Relaxed structures from a DFT study of an S vacancy near the interface of amorphous HfO2 on monolayer MoS2

They can include metastable forms and reference structures, such as a clean host or a free molecule. Learned potentials proposed many of the starting structures, and made any amorphous part.

A periodic cell (H8Hf46Mo16O96S31, charge +1, net moment 1 μB), relaxed in r2SCAN+rVV10:
197
Lattice="12.6898 0 0 0 10.9897 0 0 0 19.6023" pbc="T T T"
S 1.284 1.328 1.545
S 4.45 1.326 1.536
S 7.642 1.334 1.508
S 6.045 4.086 1.508
S 9.276 4.14 1.542
S 7.709 6.838 1.527
S 12.382 9.52 1.535
S 2.87 9.573 1.549
S 10.826 1.362 1.554
S 2.861 4.078 1.556
S 12.369 4.143 1.556
S 1.225 6.83 1.552
S 4.442 6.845 1.553
S 9.275 9.539 1.558
S 6.062 9.571 1.56
Mo 2.868 0.418 3.107
Mo 6.055 0.423 3.086
Mo 9.226 0.428 3.074
Mo 12.393 0.404 3.094
Mo 1.28 3.165 3.109
Mo 4.465 3.167 3.084
Mo 7.645 3.183 3.052
Mo 10.817 3.211 3.113
Mo 2.869 5.912 3.098
Mo 6.063 5.917 3.064
Mo 9.263 5.943 3.106
Mo 12.361 5.94 3.129
Mo 1.272 8.641 3.102
Mo 7.663 8.646 3.09
Mo 10.834 8.602 3.105
Mo 4.466 8.661 3.105
S 1.271 1.324 4.649
S 4.47 1.338 4.648
S 10.793 1.344 4.638
S 7.64 1.357 4.623
S 6.068 4.091 4.614
S 9.204 4.122 4.648
S 4.482 6.816 4.638
S 7.656 6.813 4.642
S 9.261 9.558 4.611
S 12.38 9.552 4.642
S 2.89 4.078 4.652
S 12.403 4.122 4.676
S 1.281 6.808 4.673
S 10.796 6.824 4.666
S 2.873 9.565 4.655
S 6.072 9.578 4.651
H 9.024 10.125 6.707
H 11.178 7.454 7.084
O 2.459 2.044 7.182
H 9.032 3.434 7.165
O 11.878 10.681 7.25
O 12.056 2.592 7.299
H 6.284 5.453 7.438
O 12.096 7.539 7.373
O 9.132 10.831 7.354
O 6.697 6.33 7.538
Hf 10.714 1.218 7.57
O 1.581 4.79 7.588
O 3.622 6.658 7.6
O 5.314 3.907 7.767
O 4.293 9.826 7.805
O 8.95 2.826 7.92
O 1.888 9.808 7.949
O 5.154 1.12 8.246
Hf 3.083 0.544 8.31
Hf 1.025 2.879 8.321
Hf 3.585 4.765 8.261
O 11.004 5.009 8.334
Hf 12.642 9.315 8.407
O 7.553 9.006 8.47
Hf 0.09 5.844 8.564
Hf 3.24 8.251 8.627
Hf 6.575 2.617 8.657
Hf 5.964 10.239 8.843
O 1.281 7.542 9.043
O 7.485 0.705 9.245
O 1.022 1.14 9.283
Hf 7.192 7.071 9.257
O 9.102 6.457 9.419
O 10.69 8.871 9.403
Hf 9.084 10.085 9.415
O 10.474 0.728 9.458
O 2.964 3.218 9.548
O 7.462 4.428 9.548
Hf 9.597 4.425 9.611
O 5.282 8.114 9.564
O 0.578 4.28 9.887
O 3.692 5.578 10.139
O 3.151 0.202 10.311
O 12.184 6.57 10.44
O 0.428 9.73 10.353
O 5.931 2.569 10.518
O 11.114 3.214 10.574
O 3.043 8.314 10.757
O 8.429 8.566 10.847
O 5.776 10.604 10.775
Hf 10.204 7.377 10.94
O 8.547 2.682 11.011
O 6.489 6.254 11.086
Hf 1.149 0.548 11.183
Hf 0.868 7.961 11.172
Hf 10.3 1.597 11.331
Hf 4.604 6.995 11.298
O 8.864 10.961 11.317
Hf 7.089 1.094 11.428
Hf 2.93 4.014 11.427
O 10.249 5.363 11.377
Hf 6.836 4.193 11.551
Hf 12.195 4.697 11.631
Hf 4.024 10.218 11.854
O 1.511 5.456 11.95
O 1.782 2.329 12.078
O 11.634 8.293 12.124
O 12.041 0.787 12.206
O 4.872 4.295 12.267
O 5.228 8.631 12.478
O 2.06 10.275 12.484
Hf 8.261 9.331 12.763
O 4.532 0.657 13.047
O 6.849 2.469 13.039
O 8.19 4.713 13.031
O 9.279 7.426 12.986
O 1.503 7.915 13.03
O 3.756 6.585 13.145
O 7.129 10.911 13.182
O 9.806 1.724 13.309
O 12.307 3.603 13.363
O 9.958 9.865 13.525
O 12.197 6.176 13.631
O 2.785 4.051 13.668
Hf 1.793 6.101 13.981
Hf 11.185 0.385 14.144
Hf 1.329 2.623 14.135
Hf 11.067 7.969 14.056
O 6.024 5.989 14.195
Hf 8.537 3.054 14.283
Hf 5.034 7.789 14.331
Hf 5.896 0.925 14.446
Hf 4.643 4.501 14.435
Hf 8.059 6.321 14.389
O 7.192 8.356 14.392
Hf 1.61 9.485 14.379
O 12.259 9.615 14.562
O 1.714 0.573 14.667
O 3.568 9.143 14.832
O 4.795 2.544 15.138
O 10 6.201 15.126
Hf 11.574 4.812 15.158
O 0.942 4.595 15.313
O 12.454 1.794 15.354
O 1.395 7.564 15.374
O 7.526 1.828 15.539
O 10.191 3.305 15.465
O 7.821 4.566 15.516
O 3.438 5.842 15.478
O 5.719 10.343 15.674
O 10.189 0.575 15.821
O 9.918 8.755 15.88
O 2.274 2.63 16.108
O 11.996 6.61 16.369
O 5.255 7.838 16.362
O 7.859 6.969 16.475
O 5.3 4.542 16.616
Hf 7.098 8.939 16.579
O 1.65 9.71 16.643
Hf 1.286 0.755 16.716
Hf 3.905 9.551 16.843
Hf 11.232 2.132 17.038
Hf 4.241 2.499 17.1
Hf 10.176 7.147 17.092
O 11.84 4.137 17.156
Hf 0.831 7.768 17.232
O 8.086 10.572 17.183
O 3.35 0.567 17.303
Hf 1.233 4.025 17.282
Hf 7.205 5.113 17.327
O 12.08 0.16 17.422
Hf 3.815 6.027 17.442
Hf 10.267 10.22 17.355
Hf 7.754 1.6 17.505
O 3.079 7.953 17.807
O 5.81 1.611 17.934
O 1.627 5.965 17.852
O 11.611 8.489 17.939
O 0.552 2.259 18.018
O 3.257 4.039 18.062
O 5.666 9.475 18.146
O 9.754 1.324 18.206
O 7.832 3.484 18.163
O 9.191 5.705 18.242
O 8.957 8.541 18.252
O 5.686 6.17 18.525
H 5.862 10.355 18.505
H 9.573 4.889 18.586
H 5.843 7.046 18.901
H 8.843 8.325 19.182

A periodic cell (H8Hf46Mo16O96S31, charge +2), relaxed in r2SCAN+rVV10:
197
Lattice="12.6898 0 0 0 10.9897 0 0 0 19.6023" pbc="T T T"
S 4.462 1.304 1.548
S 7.655 1.312 1.516
S 6.057 4.068 1.517
S 9.287 4.121 1.546
S 7.722 6.817 1.536
S 12.396 9.495 1.548
S 1.3 1.307 1.556
S 10.841 1.339 1.557
S 2.876 4.058 1.569
S 12.385 4.125 1.562
S 1.241 6.809 1.567
S 4.457 6.823 1.568
S 2.883 9.549 1.564
S 6.073 9.547 1.569
S 9.291 9.513 1.566
Mo 2.881 0.397 3.12
Mo 6.068 0.401 3.092
Mo 9.24 0.407 3.075
Mo 12.407 0.384 3.101
Mo 1.293 3.144 3.118
Mo 4.479 3.146 3.094
Mo 7.659 3.163 3.054
Mo 10.829 3.191 3.111
Mo 2.883 5.89 3.112
Mo 6.077 5.897 3.073
Mo 9.278 5.925 3.108
Mo 12.373 5.918 3.136
Mo 1.284 8.618 3.116
Mo 4.48 8.639 3.118
Mo 7.678 8.625 3.096
Mo 10.847 8.581 3.114
S 7.657 1.337 4.621
S 10.804 1.327 4.635
S 6.086 4.068 4.62
S 9.22 4.103 4.648
S 4.498 6.793 4.647
S 7.674 6.792 4.648
S 9.276 9.541 4.618
S 12.39 9.534 4.65
S 1.285 1.307 4.655
S 4.487 1.317 4.654
S 2.903 4.054 4.66
S 12.413 4.099 4.678
S 1.292 6.783 4.683
S 10.809 6.801 4.674
S 2.887 9.542 4.664
S 6.09 9.556 4.657
H 9.042 10.122 6.718
H 11.138 7.463 7.13
O 2.453 2.051 7.161
H 9.044 3.444 7.172
O 11.861 10.683 7.23
O 12.048 2.594 7.274
O 9.121 10.845 7.35
H 6.284 5.458 7.441
O 12.07 7.547 7.366
O 6.703 6.334 7.531
Hf 10.704 1.225 7.58
O 1.571 4.8 7.577
O 3.613 6.669 7.587
O 5.304 3.916 7.761
O 4.285 9.837 7.796
O 8.954 2.826 7.918
O 1.878 9.819 7.933
O 5.144 1.129 8.239
Hf 3.074 0.55 8.305
Hf 1.012 2.888 8.31
Hf 3.578 4.777 8.259
O 10.995 5.016 8.327
Hf 12.63 9.325 8.4
O 7.548 9.015 8.466
Hf 0.081 5.858 8.559
Hf 3.231 8.263 8.617
Hf 6.567 2.623 8.657
Hf 5.957 10.247 8.839
O 1.269 7.556 9.028
O 7.479 0.715 9.242
O 1.012 1.149 9.269
Hf 7.188 7.083 9.254
O 9.098 6.462 9.416
O 10.682 8.876 9.396
Hf 9.078 10.091 9.417
O 10.478 0.727 9.463
O 2.937 3.225 9.532
O 7.459 4.43 9.543
Hf 9.59 4.431 9.614
O 5.275 8.123 9.552
O 0.556 4.284 9.869
O 3.695 5.575 10.137
O 3.141 0.21 10.303
O 0.418 9.744 10.343
O 12.183 6.577 10.439
O 5.923 2.577 10.516
O 11.111 3.218 10.571
O 3.034 8.319 10.744
O 8.424 8.572 10.844
O 5.767 10.612 10.769
Hf 10.2 7.382 10.94
O 8.543 2.691 11.011
O 6.481 6.261 11.078
Hf 1.141 0.557 11.175
Hf 0.861 7.977 11.166
Hf 10.295 1.603 11.336
Hf 4.597 7.007 11.29
O 8.858 10.969 11.316
Hf 7.081 1.1 11.428
Hf 2.938 4.011 11.434
O 10.246 5.369 11.375
Hf 6.832 4.201 11.551
Hf 12.193 4.703 11.633
O 1.513 5.442 11.942
Hf 4.019 10.23 11.852
O 1.78 2.335 12.072
O 11.629 8.303 12.121
O 12.037 0.794 12.209
O 4.873 4.294 12.271
O 5.218 8.639 12.473
O 2.049 10.28 12.474
Hf 8.258 9.338 12.763
O 4.527 0.67 13.042
O 6.847 2.474 13.039
O 8.185 4.72 13.032
O 9.277 7.432 12.985
O 1.5 7.917 13.021
O 3.754 6.588 13.138
O 7.121 10.915 13.179
O 9.801 1.729 13.312
O 12.303 3.605 13.361
O 9.953 9.872 13.529
O 12.193 6.178 13.62
O 2.786 4.051 13.667
Hf 1.793 6.105 13.974
Hf 11.182 0.391 14.146
Hf 1.327 2.627 14.133
Hf 11.066 7.975 14.054
O 6.021 5.994 14.197
Hf 8.533 3.061 14.283
Hf 5.03 7.793 14.326
Hf 5.892 0.933 14.444
Hf 4.643 4.504 14.438
Hf 8.056 6.327 14.388
O 7.187 8.363 14.391
Hf 1.607 9.49 14.372
O 12.257 9.62 14.562
O 1.711 0.579 14.665
O 3.567 9.152 14.828
O 4.795 2.55 15.144
O 9.997 6.207 15.125
Hf 11.572 4.818 15.152
O 0.94 4.6 15.309
O 12.452 1.799 15.357
O 1.397 7.568 15.366
O 7.522 1.833 15.54
O 10.189 3.311 15.467
O 7.819 4.572 15.521
O 3.436 5.847 15.475
O 5.717 10.355 15.679
O 10.186 0.585 15.83
O 9.915 8.764 15.884
O 2.273 2.636 16.11
O 11.993 6.623 16.358
O 5.252 7.846 16.36
O 7.856 6.978 16.477
O 5.297 4.549 16.623
Hf 7.095 8.948 16.574
O 1.65 9.716 16.639
Hf 1.286 0.76 16.715
Hf 3.903 9.557 16.84
Hf 11.231 2.141 17.039
Hf 4.238 2.504 17.104
Hf 10.172 7.15 17.089
O 11.838 4.146 17.155
Hf 0.832 7.775 17.224
O 8.086 10.578 17.194
O 3.348 0.573 17.308
Hf 1.232 4.032 17.28
Hf 7.2 5.122 17.329
O 12.078 0.166 17.424
Hf 3.812 6.033 17.439
Hf 10.265 10.223 17.359
Hf 7.751 1.607 17.503
O 1.624 5.972 17.85
O 3.078 7.96 17.81
O 5.809 1.616 17.945
O 11.613 8.492 17.942
O 0.549 2.266 18.021
O 3.253 4.045 18.069
O 9.753 1.334 18.218
O 7.825 3.492 18.173
O 9.189 5.713 18.249
O 5.664 9.481 18.151
O 8.96 8.544 18.26
O 5.682 6.19 18.533
H 5.862 10.367 18.494
H 9.574 4.887 18.565
H 5.835 7.088 18.859
H 8.848 8.296 19.182

A periodic cell (H8Hf46Mo16O96S31), relaxed in HSE06+D3(BJ):
197
Lattice="12.6898 0 0 0 10.9897 0 0 0 19.6023" pbc="T T T"
S 7.66 1.242 1.525
S 6.059 4.003 1.526
S 9.281 3.998 1.521
S 10.939 6.749 1.541
S 7.66 6.757 1.526
S 1.331 1.271 1.572
S 4.468 1.252 1.556
S 10.874 1.256 1.558
S 2.862 4.06 1.598
S 12.494 4.058 1.566
S 4.393 6.764 1.596
S 2.89 9.445 1.581
S 12.49 9.441 1.554
S 6.053 9.482 1.583
S 9.284 9.498 1.577
Mo 7.668 3.091 3.043
Mo 9.27 5.836 3.045
Mo 2.898 0.334 3.108
Mo 6.071 0.34 3.085
Mo 12.449 0.324 3.094
Mo 9.258 0.352 3.075
Mo 1.325 3.109 3.133
Mo 4.49 3.094 3.09
Mo 10.863 3.109 3.079
Mo 6.071 5.832 3.068
Mo 12.492 5.86 3.123
Mo 1.337 8.521 3.127
Mo 4.47 8.569 3.131
Mo 7.665 8.57 3.08
Mo 10.896 8.56 3.081
Mo 2.867 5.852 3.158
S 1.312 1.243 4.637
S 4.494 1.26 4.63
S 7.662 1.275 4.6
S 10.835 1.268 4.61
S 6.098 4.004 4.595
S 9.251 4.015 4.585
S 12.419 4.047 4.645
S 7.679 6.735 4.594
S 10.852 6.72 4.606
S 6.09 9.497 4.638
S 9.273 9.477 4.579
S 12.473 9.474 4.625
S 2.936 4.022 4.67
S 1.328 6.749 4.686
S 4.499 6.718 4.654
S 2.878 9.486 4.661
H 9.04 10.133 6.668
H 11.232 7.47 6.99
H 8.999 3.436 7.132
O 2.461 2.069 7.216
O 12.042 2.601 7.331
O 11.881 10.694 7.254
O 9.137 10.813 7.339
H 6.279 5.477 7.449
O 12.113 7.556 7.362
Hf 10.708 1.221 7.534
O 1.577 4.804 7.612
O 6.703 6.342 7.558
O 3.61 6.666 7.646
O 5.308 3.931 7.8
O 4.284 9.846 7.821
O 8.929 2.851 7.9
O 1.883 9.826 7.956
Hf 3.072 0.561 8.314
O 5.149 1.137 8.255
Hf 1.02 2.897 8.329
Hf 3.576 4.777 8.289
O 10.993 5.048 8.334
Hf 12.638 9.329 8.403
O 7.539 9.027 8.486
Hf 0.081 5.865 8.563
Hf 3.228 8.276 8.63
Hf 6.568 2.638 8.658
Hf 5.956 10.266 8.842
O 1.266 7.567 9.053
O 7.479 0.716 9.242
O 1.038 1.162 9.298
Hf 7.184 7.097 9.262
O 10.447 0.752 9.431
O 9.086 6.471 9.433
O 10.688 8.884 9.404
Hf 9.083 10.098 9.4
O 2.943 3.254 9.584
O 7.471 4.422 9.564
Hf 9.598 4.446 9.602
O 5.276 8.13 9.57
O 0.538 4.298 9.879
O 3.7 5.58 10.177
O 3.152 0.216 10.318
O 12.19 6.587 10.446
O 0.426 9.754 10.354
O 5.939 2.58 10.524
O 11.092 3.234 10.582
O 3.038 8.328 10.749
O 5.776 10.614 10.775
Hf 10.206 7.391 10.933
O 8.439 8.581 10.851
O 8.541 2.681 11.022
O 6.473 6.259 11.078
Hf 1.16 0.565 11.188
Hf 0.862 7.989 11.174
Hf 10.294 1.606 11.315
Hf 4.6 7.023 11.293
O 8.862 10.97 11.307
Hf 7.091 1.105 11.425
O 10.253 5.384 11.37
Hf 2.951 4.027 11.461
Hf 6.839 4.198 11.559
Hf 12.193 4.713 11.627
Hf 4.03 10.244 11.859
O 1.507 5.448 11.963
O 1.794 2.339 12.098
O 11.634 8.303 12.118
O 12.039 0.811 12.188
O 4.888 4.279 12.298
O 5.207 8.646 12.486
O 2.066 10.286 12.484
Hf 8.27 9.348 12.761
O 4.551 0.68 13.039
O 6.866 2.473 13.041
O 8.187 4.729 13.038
O 9.281 7.447 12.989
O 1.516 7.924 13.024
O 3.766 6.582 13.143
O 7.133 10.921 13.175
O 9.814 1.743 13.295
O 12.319 3.632 13.364
O 9.963 9.883 13.515
O 2.788 4.071 13.685
O 12.202 6.204 13.654
Hf 1.789 6.116 13.982
Hf 11.063 7.997 14.049
Hf 11.192 0.408 14.126
Hf 1.328 2.645 14.14
O 6.03 6.011 14.203
Hf 8.549 3.072 14.28
Hf 5.031 7.799 14.331
Hf 5.909 0.949 14.44
Hf 4.644 4.529 14.447
Hf 8.066 6.341 14.399
O 7.191 8.368 14.387
Hf 1.609 9.496 14.377
O 12.264 9.641 14.525
O 1.709 0.583 14.664
O 3.563 9.146 14.832
O 4.8 2.56 15.138
O 10.013 6.235 15.132
Hf 11.581 4.837 15.17
O 12.456 1.808 15.338
O 0.947 4.609 15.321
O 10.202 3.329 15.447
O 1.356 7.582 15.368
O 7.535 1.848 15.534
O 7.831 4.591 15.514
O 3.438 5.88 15.478
O 5.715 10.358 15.654
O 10.201 0.589 15.8
O 9.971 8.762 15.867
O 2.269 2.639 16.105
O 12 6.576 16.435
O 5.25 7.867 16.361
O 7.859 7 16.477
O 5.295 4.568 16.6
Hf 7.072 8.963 16.58
O 1.652 9.722 16.634
Hf 1.29 0.767 16.707
Hf 3.897 9.559 16.84
Hf 11.239 2.135 17.025
Hf 4.24 2.504 17.095
Hf 10.19 7.17 17.109
O 8.09 10.581 17.149
O 11.846 4.123 17.151
Hf 0.835 7.771 17.238
O 3.346 0.579 17.292
Hf 1.231 4.032 17.29
Hf 7.211 5.13 17.328
Hf 10.275 10.239 17.334
O 12.083 0.177 17.403
Hf 3.807 6.034 17.45
Hf 7.757 1.608 17.501
O 3.068 7.961 17.793
O 5.809 1.618 17.913
O 1.637 5.971 17.865
O 11.633 8.513 17.926
O 0.559 2.259 18.003
O 3.256 4.045 18.044
O 7.823 3.491 18.136
O 5.65 9.53 18.132
O 9.753 1.332 18.176
O 9.183 5.71 18.22
O 8.996 8.578 18.247
O 5.673 6.139 18.522
H 5.825 10.415 18.475
H 9.554 4.922 18.624
H 5.841 6.911 19.065
H 8.911 8.493 19.199

A periodic cell (H8Hf46Mo16O96S31, charge -1, net moment 1 μB), relaxed in HSE06+D3(BJ):
197
Lattice="12.6898 0 0 0 10.9897 0 0 0 19.6023" pbc="T T T"
S 7.688 1.35 1.504
S 4.497 1.36 1.54
S 10.906 1.351 1.547
S 6.087 4.103 1.516
S 9.315 4.091 1.521
S 12.519 4.124 1.549
S 10.969 6.814 1.533
S 7.687 6.853 1.503
S 12.544 9.541 1.541
S 9.31 9.604 1.534
S 1.363 1.353 1.564
S 2.883 4.156 1.583
S 4.415 6.873 1.575
S 2.938 9.558 1.551
S 6.09 9.597 1.556
Mo 7.697 3.19 3.033
Mo 6.096 5.937 3.05
Mo 9.289 5.933 3.037
Mo 7.695 8.676 3.047
Mo 10.913 8.66 3.036
Mo 2.94 0.432 3.096
Mo 6.105 0.448 3.066
Mo 9.282 0.447 3.05
Mo 12.473 0.413 3.085
Mo 1.354 3.187 3.119
Mo 4.518 3.198 3.077
Mo 10.892 3.189 3.079
Mo 12.498 5.89 3.141
Mo 2.885 5.955 3.137
Mo 1.411 8.664 3.141
Mo 4.514 8.683 3.105
S 9.302 9.57 4.542
S 1.343 1.326 4.622
S 10.853 1.343 4.605
S 4.532 1.367 4.615
S 7.694 1.372 4.583
S 6.124 4.112 4.579
S 9.275 4.113 4.578
S 4.526 6.832 4.628
S 7.698 6.846 4.571
S 10.854 6.845 4.588
S 6.132 9.603 4.613
S 12.467 9.563 4.602
S 2.959 4.119 4.653
S 12.447 4.095 4.656
S 1.344 6.852 4.664
S 2.95 9.605 4.662
H 9.022 10.12 6.647
H 11.341 7.456 6.833
H 8.967 3.419 7.122
O 2.465 2.059 7.241
O 11.882 10.69 7.279
O 9.13 10.778 7.339
O 12.026 2.59 7.368
H 6.273 5.458 7.424
O 12.143 7.538 7.359
Hf 10.694 1.207 7.507
O 1.567 4.781 7.626
O 6.697 6.317 7.562
O 3.611 6.635 7.657
O 5.302 3.901 7.804
O 4.278 9.818 7.834
O 8.904 2.84 7.896
O 1.879 9.799 7.969
Hf 3.066 0.536 8.316
O 5.143 1.11 8.261
Hf 1.014 2.875 8.342
Hf 3.567 4.746 8.281
O 10.986 5.026 8.346
Hf 12.633 9.308 8.399
O 7.532 8.999 8.491
Hf 0.072 5.845 8.56
Hf 3.222 8.245 8.634
Hf 6.564 2.614 8.653
Hf 5.951 10.241 8.842
O 1.265 7.536 9.071
O 7.471 0.69 9.242
O 1.036 1.136 9.306
Hf 7.175 7.07 9.261
O 10.419 0.746 9.416
O 9.076 6.445 9.438
O 10.684 8.864 9.411
Hf 9.08 10.077 9.391
O 2.94 3.233 9.596
O 7.461 4.4 9.569
Hf 9.588 4.421 9.603
O 5.27 8.1 9.576
O 0.535 4.277 9.892
O 3.689 5.559 10.176
O 3.148 0.194 10.323
O 12.178 6.566 10.447
O 0.421 9.728 10.358
O 5.934 2.553 10.523
O 11.084 3.213 10.588
O 3.035 8.307 10.757
O 5.77 10.586 10.776
Hf 10.197 7.37 10.932
O 8.432 8.557 10.853
O 8.534 2.655 11.02
O 6.467 6.234 11.083
Hf 1.155 0.539 11.192
Hf 0.854 7.963 11.176
Hf 10.286 1.579 11.306
Hf 4.595 6.993 11.295
O 8.856 10.944 11.305
Hf 7.086 1.079 11.422
O 10.243 5.362 11.373
Hf 2.937 4.012 11.461
Hf 6.829 4.171 11.558
Hf 12.182 4.693 11.628
Hf 4.023 10.213 11.858
O 1.495 5.435 11.969
O 1.784 2.315 12.103
O 11.625 8.277 12.122
O 12.029 0.785 12.184
O 4.876 4.255 12.296
O 5.203 8.619 12.488
O 2.061 10.26 12.488
Hf 8.258 9.321 12.761
O 4.542 0.645 13.044
O 6.856 2.446 13.04
O 8.179 4.7 13.036
O 9.271 7.421 12.991
O 1.508 7.902 13.029
O 3.756 6.558 13.143
O 7.126 10.896 13.175
O 9.804 1.717 13.29
O 12.31 3.612 13.365
O 9.952 9.857 13.513
O 2.775 4.051 13.687
O 12.192 6.182 13.662
Hf 1.777 6.095 13.988
Hf 11.18 0.385 14.124
Hf 1.316 2.623 14.141
Hf 11.05 7.972 14.053
O 6.021 5.986 14.195
Hf 8.537 3.043 14.28
Hf 5.023 7.774 14.334
Hf 5.901 0.919 14.443
Hf 4.632 4.507 14.449
Hf 8.056 6.313 14.399
O 7.182 8.339 14.388
Hf 1.598 9.472 14.381
O 12.253 9.618 14.521
O 1.696 0.558 14.663
O 3.55 9.117 14.835
O 4.785 2.531 15.129
O 10.004 6.209 15.134
Hf 11.57 4.811 15.175
O 12.441 1.783 15.333
O 0.936 4.586 15.326
O 10.191 3.302 15.443
O 1.335 7.559 15.373
O 7.526 1.819 15.535
O 7.818 4.561 15.508
O 3.428 5.863 15.477
O 5.705 10.324 15.65
O 10.189 0.559 15.796
O 9.96 8.733 15.866
O 2.253 2.614 16.102
O 11.988 6.546 16.448
O 5.238 7.836 16.362
O 7.848 6.966 16.471
O 5.284 4.543 16.58
Hf 7.061 8.926 16.594
O 1.639 9.698 16.634
Hf 1.278 0.742 16.706
Hf 3.888 9.533 16.843
Hf 11.227 2.106 17.026
Hf 4.226 2.479 17.088
O 11.833 4.093 17.149
Hf 10.178 7.145 17.114
O 8.078 10.552 17.138
Hf 0.822 7.748 17.247
O 3.336 0.554 17.281
Hf 1.218 4.006 17.297
Hf 7.205 5.097 17.329
Hf 10.262 10.213 17.34
O 12.071 0.149 17.392
Hf 7.744 1.575 17.507
Hf 3.797 6.01 17.453
O 3.051 7.936 17.784
O 5.795 1.597 17.898
O 1.627 5.946 17.862
O 11.614 8.493 17.919
O 0.543 2.23 17.994
O 3.244 4.021 18.029
O 7.824 3.457 18.121
O 5.637 9.493 18.127
O 9.744 1.291 18.169
O 9.165 5.685 18.213
O 8.97 8.549 18.24
O 5.663 6.078 18.509
H 5.812 10.355 18.52
H 9.529 4.934 18.688
H 5.807 6.716 19.212
H 8.868 8.457 19.19
